Relaxed point defects in GeCd2S4 (I-4)

Each is one defect in a periodic cell, named by the atoms that it adds and removes. Nearby atoms may have rearranged, and its site needn't be the most stable one. Unless it was free, the lattice is the bulk crystal's, which may come from another functional.

One S vacancy (Cd16Ge8S31, charge +2), relaxed in r2SCAN:
55
Lattice="-10.9913 0 0 0 -10.9913 0 -5.4956 -5.4956 11.0986" pbc="T T T"
Ge -10.968 -5.519 0.003
Ge -5.5 -0.037 0.028
Ge -5.418 -5.456 0.058
Cd -8.152 -2.874 0.117
S -1.387 -6.671 1.294
S -4.127 -9.941 1.406
S -6.786 -6.554 1.449
S -9.618 -4.479 1.439
S -6.926 -1.055 1.408
S -1.305 -1.098 1.375
S -4.106 -4.365 1.489
Cd -5.467 -8.28 2.811
Cd -10.95 -2.821 2.823
Cd -5.519 -2.677 2.816
Cd -11.262 -7.849 3.165
S -9.36 -12.358 4.152
S -3.824 -12.337 4.161
S -12.656 -9.619 4.189
S -7.171 -9.6 4.157
S -3.831 -6.889 4.176
S -9.287 -6.811 4.192
S -12.662 -4.106 4.176
S -7.164 -4.079 4.162
Cd -5.512 -10.986 5.54
Cd -5.508 -5.483 5.517
Ge -8.242 -13.704 5.551
Ge -2.757 -13.711 5.558
Cd -10.979 -10.999 5.586
Ge -2.782 -8.255 5.591
Ge -8.233 -8.248 5.572
Cd -10.996 -5.437 5.599
S -12.354 -7.177 6.946
S -4.151 -3.811 6.923
S -12.378 -12.647 6.97
S -6.866 -12.645 6.951
S -9.61 -9.322 6.953
S -4.158 -9.323 6.97
S -6.865 -7.14 6.95
S -9.644 -3.757 6.957
Cd -13.732 -5.455 8.178
Cd -8.371 -5.53 8.185
Cd -13.746 -10.955 8.283
Cd -8.236 -10.989 8.299
S -6.57 -15.21 9.617
S -12.076 -15.21 9.667
S -15.377 -12.392 9.704
S -9.876 -12.33 9.741
S -12.058 -9.659 9.73
S -6.573 -9.647 9.72
S -15.233 -6.951 9.686
S -9.881 -6.875 9.735
Ge -5.807 -5.917 10.697
Cd -13.338 -13.384 10.75
Cd -8.289 -13.84 11.054
Cd -8.289 -8.335 11.086

One S vacancy (Cd16Ge8S31, charge -2), relaxed in r2SCAN:
55
Lattice="-10.9913 0 0 0 -10.9913 0 -5.4956 -5.4956 11.0986" pbc="T T T"
Ge -10.643 -10.972 0.028
Ge -5.622 -10.936 0.045
Cd -2.638 -8.323 0.004
Ge -5.474 -5.508 0.015
Cd -8.713 -8.484 0.525
S -9.646 -4.393 1.349
S -1.32 -1.073 1.348
S -4.193 -9.9 1.411
S -6.865 -6.553 1.358
S -1.372 -6.584 1.404
S -4.104 -4.339 1.352
S -6.963 -1.14 1.386
Cd -10.543 -8.263 2.48
Cd -5.541 -8.185 2.726
Cd -5.522 -2.755 2.733
Cd -11.053 -2.745 2.684
S -12.444 -9.433 4.021
S -9.365 -12.416 4.136
S -3.844 -12.392 4.123
S -7.142 -9.561 4.188
S -3.864 -6.883 4.162
S -12.635 -4.111 4.166
S -7.11 -4.098 4.211
S -9.288 -6.793 4.289
Cd -5.482 -10.985 5.5
Cd -11.002 -10.948 5.454
Ge -13.642 -8.234 5.476
Ge -2.744 -2.744 5.538
Ge -8.247 -13.722 5.559
Ge -8.23 -8.208 5.606
Cd -10.992 -5.463 5.572
Cd -5.488 -5.529 5.614
S -3.986 -9.413 6.833
S -12.358 -12.606 6.883
S -6.865 -12.617 6.918
S -9.598 -9.374 6.937
S -12.346 -7.131 6.932
S -4.079 -3.844 6.942
S -6.856 -7.176 7.032
S -9.606 -3.81 6.964
Cd -8.268 -11.035 8.347
Cd -13.738 -11.057 8.383
Cd -13.767 -5.557 8.372
Cd -8.242 -5.472 8.366
S -15.432 -7.054 9.48
S -6.577 -15.206 9.701
S -15.409 -12.359 9.737
S -12.049 -9.664 9.677
S -6.658 -9.63 9.696
S -10.006 -6.762 9.719
S -9.863 -12.406 9.764
S -12.409 -15.066 9.953
Cd -13.795 -8.267 10.95
Ge -5.547 -10.999 11.082
Cd -8.242 -8.12 11.08

One Cd vacancy (Cd15Ge8S32, charge -2), relaxed in r2SCAN:
55
Lattice="-10.9913 0 0 0 -10.9913 0 -5.4956 -5.4956 11.0986" pbc="T T T"
Ge -10.989 -10.988 0.015
Ge -5.498 -10.985 0.004
Cd -2.741 -8.224 0.007
Ge -10.993 -5.488 0.005
Cd -8.259 -2.768 0.007
S -9.636 -9.868 1.388
S -4.127 -9.894 1.39
S -6.85 -6.612 1.37
S -1.312 -6.636 1.401
S -9.674 -4.362 1.413
S -4.142 -4.387 1.375
S -6.859 -1.104 1.382
S -1.348 -1.126 1.378
Cd -5.478 -8.237 2.794
Cd -5.511 -2.754 2.797
Cd -11.032 -8.333 2.92
Cd -10.949 -2.655 2.922
S -9.323 -6.887 4.149
S -3.874 -12.404 4.181
S -9.326 -12.306 4.22
S -12.663 -9.667 4.222
S -7.121 -9.569 4.183
S -3.855 -6.859 4.154
S -12.662 -4.095 4.155
S -7.142 -4.126 4.159
Ge -8.271 -13.699 5.495
Ge -2.728 -8.277 5.496
Cd -10.994 -5.497 5.507
Cd -5.502 -5.5 5.533
Ge -13.709 -13.719 5.603
Cd -5.501 -10.992 5.56
Ge -8.276 -8.252 5.603
S -12.316 -12.685 6.897
S -6.885 -12.663 6.939
S -9.671 -9.307 6.874
S -4.108 -9.324 6.932
S -12.39 -7.127 6.914
S -6.845 -7.137 6.941
S -9.591 -3.869 6.907
S -4.147 -3.86 6.925
Cd -13.655 -11.03 8.158
Cd -8.33 -10.945 8.154
Cd -13.743 -5.481 8.274
Cd -8.24 -5.505 8.279
S -12.099 -15.131 9.705
S -6.613 -15.141 9.721
S -15.353 -12.289 9.694
S -9.864 -12.327 9.708
S -6.635 -9.682 9.689
S -12.12 -9.648 9.708
S -15.371 -6.836 9.721
S -9.889 -6.843 9.713
Cd -13.761 -13.727 11.064
Ge -10.994 -10.991 11.085
Cd -8.229 -8.254 11.067

One Ge vacancy (Cd16Ge7S32, charge -4), relaxed in r2SCAN:
55
Lattice="-10.9913 0 0 0 -10.9913 0 -5.4956 -5.4956 11.0986" pbc="T T T"
Ge -10.989 -5.488 0.017
Ge -5.494 -5.495 0.011
Cd -8.358 -8.406 0.085
Cd -2.636 -2.591 0.088
S -6.894 -6.584 1.346
S -4.16 -9.855 1.368
S -1.354 -6.602 1.387
S -9.623 -4.387 1.394
S -4.096 -4.416 1.357
S -6.84 -1.146 1.358
S -9.46 -9.94 1.559
S -1.536 -1.049 1.552
Cd -10.865 -8.316 2.59
Cd -11.099 -2.654 2.579
Cd -5.541 -8.222 2.709
Cd -5.45 -2.764 2.706
S -9.329 -12.439 4.102
S -12.649 -9.534 4.099
S -3.893 -12.397 4.199
S -7.108 -9.575 4.202
S -9.347 -6.87 4.191
S -3.922 -6.884 4.204
S -12.628 -4.103 4.188
S -7.066 -4.102 4.209
Cd -10.996 -10.993 5.375
Ge -13.724 -8.235 5.542
Cd -10.997 -5.492 5.538
Ge -8.258 -2.755 5.544
Cd -5.506 -10.994 5.563
Ge -8.247 -8.225 5.566
Ge -13.737 -2.757 5.558
Cd -5.497 -5.499 5.702
S -12.364 -12.576 6.891
S -6.902 -12.629 6.931
S -9.613 -9.416 6.886
S -4.078 -9.371 6.915
S -12.358 -7.144 6.912
S -9.611 -3.863 6.912
S -6.925 -7.17 7.005
S -4.052 -3.834 6.991
Cd -13.712 -10.962 8.366
Cd -8.269 -11.026 8.366
Cd -13.805 -5.605 8.471
Cd -8.164 -5.388 8.479
S -6.521 -15.081 9.617
S -15.456 -6.918 9.585
S -12.086 -15.126 9.691
S -15.354 -12.321 9.728
S -6.634 -9.658 9.721
S -12.082 -9.615 9.746
S -9.897 -6.848 9.7
S -9.889 -12.371 9.76
Cd -13.903 -8.13 10.946
Cd -8.077 -13.861 10.964
Ge -10.998 -5.494 11.086

One Ge vacancy (Cd16Ge7S32, charge -3, atomic moments summing to 0.6 μB), relaxed in r2SCAN:
55
Lattice="-10.9913 0 0 0 -10.9913 0 -5.4956 -5.4956 11.0986" pbc="T T T"
Ge -10.988 -5.49 0.023
Ge -5.496 -5.494 0
Cd -8.352 -8.412 0.082
Cd -2.634 -2.578 0.086
S -6.892 -6.592 1.341
S -4.095 -4.401 1.345
S -4.159 -9.86 1.375
S -1.353 -6.621 1.382
S -9.628 -4.372 1.391
S -6.835 -1.143 1.366
S -1.498 -0.986 1.532
S -9.477 -9.995 1.553
Cd -10.888 -8.339 2.608
Cd -11.081 -2.633 2.597
Cd -5.529 -8.218 2.717
Cd -5.465 -2.777 2.715
S -9.325 -12.419 4.119
S -12.651 -9.554 4.118
S -3.889 -12.397 4.185
S -7.121 -9.584 4.186
S -9.354 -6.891 4.161
S -3.902 -6.883 4.19
S -12.626 -4.084 4.154
S -7.091 -4.107 4.199
Cd -10.995 -10.994 5.42
Ge -13.727 -8.237 5.544
Cd -10.997 -5.491 5.502
Ge -13.737 -2.758 5.549
Ge -8.255 -2.751 5.548
Cd -5.505 -10.992 5.564
Ge -8.251 -8.229 5.557
Cd -5.498 -5.501 5.661
S -12.37 -12.598 6.902
S -6.894 -12.64 6.949
S -9.61 -9.397 6.899
S -4.085 -9.356 6.934
S -12.345 -7.145 6.903
S -9.626 -3.858 6.903
S -6.923 -7.16 6.984
S -4.055 -3.849 6.972
Cd -13.726 -10.99 8.364
Cd -8.251 -10.996 8.366
Cd -13.771 -5.608 8.416
Cd -8.203 -5.393 8.422
S -6.537 -15.208 9.705
S -12.087 -15.127 9.696
S -9.878 -12.361 9.743
S -15.371 -12.347 9.739
S -12.098 -9.62 9.733
S -6.611 -9.632 9.733
S -9.896 -6.853 9.705
S -15.441 -6.769 9.703
Cd -8.107 -13.862 10.969
Cd -13.877 -8.127 10.959
Ge -10.996 -5.495 11.089

One interstitial S atom (Cd16Ge8S33, charge -2), loosely relaxed in r2SCAN:
57
Lattice="-10.9913 0 0 0 -10.9913 0 -5.4956 -5.4956 11.0986" pbc="T T T"
Cd -2.813 -2.646 0.129
S -9.57 -9.877 1.252
S -6.875 -6.535 1.302
S -9.599 -4.323 1.339
S -6.88 -1.05 1.315
S -1.323 -0.961 1.334
S -4.158 -9.811 1.373
S -1.33 -6.566 1.376
S -4.17 -4.348 1.416
Cd -10.904 -8.234 2.671
Cd -5.541 -2.671 2.741
Cd -10.937 -2.619 2.663
Cd -5.406 -8.036 2.777
S -3.727 -6.646 3.91
S -9.232 -12.348 4.045
S -9.272 -6.832 4.008
S -12.638 -3.969 3.971
S -3.854 -12.297 4.082
S -12.456 -9.537 4.073
S -7.11 -9.502 4.055
S -7.158 -4.074 4.089
Cd -5.39 -5.463 5.325
Cd -10.988 -5.413 5.263
Ge -2.736 -13.682 5.447
Cd -10.912 -11.023 5.367
Cd -5.536 -10.977 5.476
Ge -8.219 -8.173 5.462
Ge -8.246 -2.742 5.493
S -4.15 -8.174 5.806
Ge -13.017 -8.84 6.241
S -12.323 -12.66 6.826
S -9.541 -9.353 6.825
S -6.953 -6.973 6.837
S -9.681 -3.801 6.798
S -4.091 -3.801 6.825
S -6.901 -12.682 6.888
S -11.991 -6.88 6.977
S -4.797 -9.703 7.453
Cd -13.69 -10.893 8.082
Cd -13.689 -5.492 8.13
Cd -8.358 -5.425 8.233
Cd -8.14 -10.924 8.254
S -12.091 -15.077 9.648
S -6.637 -15.077 9.616
S -15.377 -6.798 9.584
S -15.368 -12.284 9.699
S -9.839 -12.257 9.685
S -12.068 -9.595 9.663
S -9.864 -6.787 9.752
S -6.738 -9.565 9.875
Ge -5.476 -16.42 10.972
Cd -13.716 -13.67 11.005
Cd -13.739 -8.198 10.977
Ge -11 -16.394 11.071
Cd -8.233 -13.688 11.082
Ge -16.475 -10.955 11.085
Ge -10.985 -10.92 11.069

One interstitial S atom (Cd16Ge8S33, charge -1, atomic moments summing to 0.7 μB), loosely relaxed in r2SCAN:
57
Lattice="-10.9913 0 0 0 -10.9913 0 -5.4956 -5.4956 11.0986" pbc="T T T"
Cd -2.78 -2.678 0.101
S -9.596 -9.852 1.257
S -1.336 -6.583 1.336
S -6.881 -6.542 1.329
S -9.612 -4.35 1.319
S -6.875 -1.029 1.328
S -1.332 -0.974 1.339
S -4.133 -9.819 1.37
S -4.127 -4.393 1.427
Cd -10.959 -2.661 2.642
Cd -10.955 -8.247 2.691
Cd -5.445 -8.102 2.744
Cd -5.503 -2.671 2.684
S -9.249 -12.349 4.001
S -7.132 -9.52 4.047
S -9.272 -6.842 3.973
S -3.817 -6.764 4.041
S -12.669 -4.006 3.96
S -7.171 -4.034 4.04
S -3.835 -12.302 4.054
S -12.51 -9.466 4.191
Cd -10.939 -5.372 5.213
Cd -10.946 -11.077 5.316
Cd -5.503 -5.426 5.328
Cd -5.612 -11.067 5.377
Ge -8.256 -8.185 5.444
Ge -2.749 -2.707 5.437
Ge -8.251 -2.716 5.466
S -3.98 -7.995 6.215
Ge -12.787 -8.769 6.396
S -12.339 -12.67 6.819
S -9.581 -9.375 6.79
S -6.98 -6.999 6.821
S -9.657 -3.784 6.787
S -4.116 -3.807 6.805
S -6.911 -12.657 6.885
S -11.873 -6.765 7.028
S -4.76 -9.643 7.264
Cd -13.655 -10.897 8.121
Cd -13.695 -5.463 8.14
Cd -8.365 -5.427 8.239
Cd -8.221 -10.936 8.265
S -6.622 -15.087 9.594
S -15.36 -12.261 9.635
S -15.36 -6.789 9.606
S -12.083 -15.067 9.655
S -9.872 -12.284 9.684
S -12.06 -9.594 9.708
S -6.707 -9.577 9.791
S -9.849 -6.798 9.77
Ge -5.486 -16.421 10.981
Cd -13.725 -13.664 10.995
Cd -8.23 -13.711 11.04
Ge -5.492 -10.96 11.049
Cd -13.734 -8.183 11.01
Ge -10.993 -16.393 11.072
Ge -10.979 -10.945 11.096

One interstitial Ge atom (Cd16Ge9S32, charge +4), relaxed in r2SCAN:
57
Lattice="-10.9913 0 0 0 -10.9913 0 -5.4956 -5.4956 11.0986" pbc="T T T"
S -6.927 -1.101 1.343
S -4.147 -9.995 1.438
S -9.563 -9.894 1.361
S -1.377 -6.7 1.44
S -6.884 -6.565 1.41
S -9.595 -4.429 1.418
S -4.128 -4.298 1.435
S -1.352 -1.005 1.428
Cd -5.648 -8.382 2.63
Cd -10.825 -2.596 2.619
Ge -2.748 -5.5 2.775
Cd -10.838 -8.411 2.913
Cd -5.661 -2.583 2.905
S -3.824 -12.361 4.123
S -12.666 -9.627 4.143
S -9.248 -6.902 4.117
S -3.937 -6.871 4.126
S -12.542 -4.118 4.113
S -7.248 -4.091 4.118
S -9.349 -12.325 4.192
S -7.133 -9.646 4.197
Ge -8.267 -13.707 5.568
Ge -2.902 -13.696 5.606
Cd -11.008 -11.016 5.592
Cd -5.479 -10.981 5.583
Ge -13.579 -8.292 5.625
Ge -8.218 -8.269 5.571
Cd -10.778 -5.587 5.608
Cd -5.72 -5.41 5.611
S -12.408 -12.73 6.927
S -6.847 -12.67 6.947
S -9.628 -9.326 6.941
S -4.078 -9.271 6.925
S -4.162 -3.911 6.926
S -6.855 -7.186 6.976
S -12.315 -7.092 6.95
S -9.629 -3.809 6.96
Cd -8.237 -10.995 8.244
Cd -13.74 -11.001 8.316
Cd -8.244 -5.491 8.312
Cd -13.741 -5.494 8.381
S -12.075 -15.098 9.697
S -6.562 -15.109 9.682
S -9.829 -12.386 9.717
S -15.467 -12.314 9.728
S -12.021 -9.666 9.712
S -6.662 -9.59 9.716
S -15.416 -6.87 9.701
S -9.933 -6.86 9.682
Cd -8.347 -13.967 11.014
Cd -13.756 -13.723 11.044
Ge -11.036 -11.132 11.041
Ge -16.443 -10.839 11.046
Cd -13.731 -8.261 11.03
Cd -8.156 -8.02 11.012
Ge -16.459 -16.46 11.09
Ge -11.028 -5.51 11.084

One interstitial Ge atom (Cd16Ge9S32, charge +2), relaxed in r2SCAN:
57
Lattice="-10.9913 0 0 0 -10.9913 0 -5.4956 -5.4956 11.0986" pbc="T T T"
S -1.186 -6.898 1.104
S -4.201 -4.249 1.338
S -9.568 -9.936 1.354
S -4.13 -9.941 1.396
S -6.877 -6.574 1.392
S -9.638 -4.446 1.38
S -6.892 -1.091 1.385
S -1.365 -1.053 1.384
Cd -5.639 -8.375 2.67
Cd -10.87 -2.635 2.664
Cd -10.872 -8.359 2.826
Ge -2.644 -5.611 2.803
Cd -5.589 -2.639 2.889
S -12.688 -9.563 4.141
S -9.318 -6.877 4.149
S -9.331 -12.332 4.181
S -3.833 -12.344 4.181
S -7.195 -9.65 4.189
S -7.206 -4.093 4.169
S -4.155 -7.006 4.33
S -12.451 -3.917 4.319
Cd -11.02 -10.975 5.535
Ge -8.264 -13.705 5.579
Cd -5.51 -10.972 5.581
Ge -13.732 -8.272 5.615
Ge -8.255 -8.252 5.564
Cd -10.873 -5.536 5.638
Ge -13.779 -13.635 5.656
Cd -5.67 -5.391 5.7
S -9.65 -9.323 6.935
S -12.381 -7.123 6.941
S -6.868 -12.651 6.964
S -12.346 -12.615 6.994
S -4.12 -9.332 6.979
S -6.897 -7.2 6.991
S -9.607 -3.808 6.99
S -4.113 -3.834 6.971
Cd -8.263 -10.979 8.266
Cd -13.676 -10.926 8.322
Cd -8.26 -5.517 8.313
Cd -13.744 -5.494 8.358
S -6.546 -15.162 9.627
S -15.324 -12.336 9.614
S -12.072 -15.127 9.703
S -9.898 -12.341 9.693
S -12.041 -9.59 9.724
S -6.606 -9.634 9.668
S -15.39 -6.886 9.701
S -9.922 -6.864 9.689
Cd -8.342 -13.93 10.908
Ge -16.41 -10.974 10.972
Cd -8.167 -8.135 10.996
Cd -13.744 -13.74 11.051
Ge -11.031 -11.033 11.065
Cd -13.74 -8.254 11.093
Ge -16.466 -5.497 11.072
Ge -11.01 -5.518 11.096

One interstitial Ge atom (Cd16Ge9S32, charge +3, atomic moments summing to 0.7 μB), relaxed in r2SCAN:
57
Lattice="-10.9913 0 0 0 -10.9913 0 -5.4956 -5.4956 11.0986" pbc="T T T"
S -1.269 -6.779 1.296
S -4.203 -4.238 1.347
S -6.918 -1.09 1.35
S -4.141 -9.968 1.419
S -9.56 -9.911 1.357
S -6.879 -6.57 1.401
S -9.601 -4.432 1.401
S -1.352 -1.028 1.406
Cd -10.841 -2.618 2.642
Cd -5.645 -8.378 2.657
Ge -2.739 -5.527 2.772
Cd -10.852 -8.394 2.879
Cd -5.64 -2.599 2.891
S -3.828 -12.356 4.142
S -12.673 -9.606 4.147
S -9.276 -6.896 4.137
S -7.227 -4.093 4.142
S -9.339 -12.329 4.192
S -7.159 -9.651 4.201
S -4.034 -6.957 4.245
S -12.493 -4.026 4.216
Ge -8.265 -13.711 5.576
Ge -2.846 -13.683 5.613
Cd -11.012 -10.999 5.574
Cd -5.488 -10.984 5.585
Ge -13.652 -8.287 5.622
Ge -8.233 -8.264 5.577
Cd -10.822 -5.565 5.621
Cd -5.693 -5.411 5.646
S -9.635 -9.328 6.947
S -12.343 -7.112 6.948
S -4.14 -3.876 6.941
S -12.382 -12.689 6.95
S -6.857 -12.665 6.956
S -4.099 -9.307 6.956
S -6.872 -7.191 6.989
S -9.621 -3.81 6.975
Cd -13.719 -10.986 8.313
Cd -8.245 -10.991 8.264
Cd -8.248 -5.495 8.315
Cd -13.74 -5.491 8.362
S -12.073 -15.107 9.693
S -6.555 -15.124 9.662
S -9.856 -12.368 9.713
S -15.409 -12.33 9.683
S -12.039 -9.638 9.698
S -6.632 -9.612 9.701
S -15.407 -6.87 9.696
S -9.929 -6.855 9.679
Cd -8.329 -13.935 10.989
Cd -13.745 -13.729 11.046
Ge -11.037 -11.079 11.046
Ge -16.428 -10.903 11.026
Cd -13.734 -8.257 11.042
Cd -8.163 -8.067 11
Ge -16.46 -16.468 11.081
Ge -11.019 -5.507 11.084

One interstitial Ge atom (Cd16Ge9S32, charge +1, atomic moments summing to 0.6 μB), loosely relaxed in r2SCAN:
57
Lattice="-10.9913 0 0 0 -10.9913 0 -5.4956 -5.4956 11.0986" pbc="T T T"
Cd -8.238 -2.792 0.007
Ge -5.51 -0.094 0.039
Cd -2.675 -2.779 0.115
S -1.271 -6.922 0.977
S -9.56 -9.924 1.32
S -6.953 -6.594 1.311
S -4.147 -9.92 1.382
S -9.709 -4.466 1.36
S -1.356 -1.026 1.408
S -6.824 -1.207 1.452
S -3.819 -4.478 1.715
Cd -5.686 -8.316 2.598
Cd -10.903 -8.296 2.725
Cd -10.858 -2.618 2.663
Cd -5.393 -2.78 2.873
Ge -2.262 -5.711 3.084
S -7.211 -9.621 4.147
S -12.685 -9.534 4.097
S -9.342 -6.861 4.115
S -9.339 -12.321 4.21
S -3.851 -12.279 4.233
S -4.137 -6.934 4.242
S -7.189 -4.067 4.159
S -12.398 -3.774 4.441
Cd -11.054 -10.948 5.533
Ge -8.278 -8.239 5.528
Ge -2.772 -8.241 5.546
Ge -8.251 -13.7 5.588
Cd -5.572 -10.938 5.574
Cd -10.869 -5.514 5.63
Ge -13.792 -13.546 5.718
Cd -5.657 -5.372 5.68
S -9.665 -9.298 6.911
S -4.172 -9.264 6.914
S -6.909 -7.185 6.942
S -12.406 -7.109 6.882
S -6.878 -12.625 6.974
S -9.572 -3.829 7.007
S -4.114 -3.819 6.991
S -12.372 -12.534 7.064
Cd -8.333 -10.986 8.288
Cd -13.744 -10.826 8.317
Cd -13.769 -5.535 8.346
Cd -8.285 -5.593 8.351
S -6.566 -15.191 9.605
S -10.003 -12.39 9.567
S -15.353 -12.32 9.556
S -6.656 -9.612 9.648
S -12.101 -9.525 9.644
S -12.068 -15.23 9.709
S -15.399 -6.908 9.726
S -9.858 -6.956 9.799
Cd -8.44 -13.93 10.785
Ge -5.479 -10.988 10.922
Cd -13.744 -13.74 10.973
Ge -10.994 -10.965 11.052
Ge -5.485 -5.493 11.067

S in place of one Cd atom (Cd15Ge8S33, charge +4), loosely relaxed in r2SCAN:
56
Lattice="-10.9913 0 0 0 -10.9913 0 -5.4956 -5.4956 11.0986" pbc="T T T"
Ge -5.412 -5.447 0.049
Cd -2.757 -2.663 0.058
S -4.135 -9.963 1.427
S -9.67 -9.545 1.44
S -6.79 -6.532 1.429
S -9.544 -4.371 1.416
S -6.988 -0.969 1.367
S -1.337 -0.997 1.423
S -1.067 -6.844 1.55
S -4.059 -4.36 1.485
Cd -5.856 -2.895 2.428
S -10.886 -8.263 2.575
Cd -5.482 -8.264 2.745
Cd -10.96 -2.711 2.74
S -9.526 -7.069 3.741
S -9.318 -12.366 4.121
S -7.133 -9.692 4.084
S -7.159 -4.166 4.129
S -12.733 -3.913 4.141
S -3.771 -7.039 4.18
S -3.488 -11.801 4.468
S -13.124 -10.236 4.456
Ge -8.249 -8.377 5.438
Cd -11.218 -5.565 5.383
Cd -5.344 -5.428 5.411
Ge -8.285 -2.798 5.493
Cd -10.877 -11.161 5.699
Ge -2.993 -8.393 5.749
Ge -13.529 -13.588 5.751
Cd -5.662 -10.904 5.787
S -7.008 -7.032 6.663
S -9.702 -3.988 6.744
S -9.626 -9.316 6.889
S -12.395 -7.295 6.876
S -4.071 -3.734 6.887
S -6.929 -12.751 6.954
S -12.193 -12.669 7.24
S -4.333 -9.285 7.25
Cd -13.674 -5.458 8.222
Cd -8.227 -11 8.297
Cd -8.34 -5.509 8.256
Cd -13.698 -10.928 8.376
S -6.631 -15.076 9.624
S -12.03 -15.129 9.657
S -15.363 -12.381 9.694
S -12.02 -9.597 9.748
S -9.903 -6.879 9.715
S -15.353 -6.708 9.74
S -9.815 -12.313 9.78
S -6.651 -9.714 9.872
Ge -5.616 -16.435 11.03
Cd -13.503 -13.565 10.957
Cd -13.738 -8.208 11.029
Cd -8.333 -13.883 11.063
Ge -16.306 -10.97 11.094
Ge -10.992 -5.501 11.086

S in place of one Cd atom (Cd15Ge8S33, charge +2, atomic moments summing to 1.3 μB), loosely relaxed in r2SCAN:
56
Lattice="-10.9913 0 0 0 -10.9913 0 -5.4956 -5.4956 11.0986" pbc="T T T"
Ge -5.535 -0.037 0.045
Ge -5.465 -5.449 0.059
Cd -8.219 -2.769 0.052
Cd -2.783 -2.727 0.077
S -9.759 -9.604 1.251
S -1.184 -6.919 1.287
S -4.165 -9.943 1.436
S -6.836 -6.56 1.424
S -9.607 -4.436 1.446
S -1.361 -1.058 1.426
S -4.083 -4.416 1.481
S -6.928 -1.072 1.453
S -10.964 -8.269 2.264
Cd -5.504 -8.248 2.799
Cd -10.986 -2.743 2.795
Cd -5.505 -2.731 2.803
S -12.666 -4.089 4.147
S -9.338 -12.376 4.162
S -3.84 -12.33 4.212
S -12.843 -9.74 4.228
S -7.157 -9.606 4.177
S -3.849 -6.881 4.163
S -9.168 -6.756 4.214
S -7.162 -4.126 4.203
Cd -10.973 -10.965 5.535
Cd -11.042 -5.524 5.509
Ge -13.709 -13.715 5.58
Ge -8.287 -13.75 5.579
Cd -5.554 -11.01 5.603
Ge -8.179 -8.242 5.599
Ge -2.838 -8.244 5.599
Cd -5.462 -5.474 5.574
S -9.618 -9.296 6.934
S -12.367 -7.203 6.925
S -9.676 -3.867 6.928
S -6.909 -12.686 6.982
S -12.321 -12.635 6.956
S -4.176 -9.338 6.998
S -6.837 -7.136 6.99
S -4.095 -3.814 6.959
Cd -8.265 -10.984 8.287
Cd -13.663 -10.935 8.277
Cd -13.717 -5.503 8.265
Cd -8.336 -5.54 8.279
S -6.643 -15.141 9.626
S -15.348 -12.328 9.632
S -12.069 -15.175 9.696
S -9.907 -12.302 9.733
S -6.649 -9.678 9.81
S -12.067 -9.605 9.752
S -9.916 -6.883 9.762
S -15.343 -6.821 9.772
Cd -13.546 -13.561 10.923
Cd -8.426 -13.919 10.959
Ge -5.617 -5.522 11.023
Ge -16.353 -10.968 11.052

S in place of one Cd atom (Cd15Ge8S33, charge +3, atomic moments summing to 0.7 μB), loosely relaxed in r2SCAN:
56
Lattice="-10.9913 0 0 0 -10.9913 0 -5.4956 -5.4956 11.0986" pbc="T T T"
Ge -5.442 -5.463 0.037
Cd -2.782 -2.705 0.051
S -9.768 -9.601 1.25
S -1.176 -6.919 1.319
S -4.165 -9.959 1.416
S -6.823 -6.556 1.403
S -9.586 -4.421 1.418
S -7.006 -1.002 1.376
S -1.35 -1.049 1.389
S -4.085 -4.393 1.487
S -11.027 -8.345 2.291
Cd -5.887 -2.936 2.441
Cd -10.965 -2.727 2.745
Cd -5.512 -8.261 2.761
S -9.306 -12.382 4.131
S -7.166 -9.604 4.149
S -9.248 -6.803 4.111
S -3.793 -7.018 4.184
S -7.126 -4.167 4.219
S -12.678 -3.954 4.188
S -13.107 -10.226 4.418
S -3.457 -11.806 4.47
Cd -11.082 -5.579 5.441
Ge -8.201 -8.201 5.533
Cd -5.35 -5.465 5.542
Ge -8.281 -2.777 5.55
Cd -10.831 -11.066 5.67
Cd -5.672 -10.872 5.748
Ge -2.973 -8.382 5.723
Ge -13.487 -13.593 5.751
S -9.591 -9.267 6.929
S -12.4 -7.293 6.882
S -6.84 -7.093 6.907
S -9.68 -3.912 6.86
S -4.042 -3.7 6.913
S -6.903 -12.708 6.965
S -12.143 -12.627 7.202
S -4.293 -9.312 7.217
Cd -13.693 -5.485 8.217
Cd -8.237 -10.97 8.293
Cd -8.327 -5.54 8.255
Cd -13.665 -10.929 8.353
S -6.649 -15.116 9.588
S -15.36 -12.354 9.64
S -12.054 -15.151 9.651
S -9.866 -12.304 9.732
S -9.924 -6.887 9.727
S -15.378 -6.774 9.68
S -6.646 -9.685 9.831
S -12.042 -9.581 9.764
Cd -13.55 -13.582 10.926
Cd -8.396 -13.921 10.974
Cd -13.797 -8.234 11.041
Ge -5.62 -5.49 10.987
Ge -16.355 -10.991 11.063
Ge -11.021 -5.516 11.091
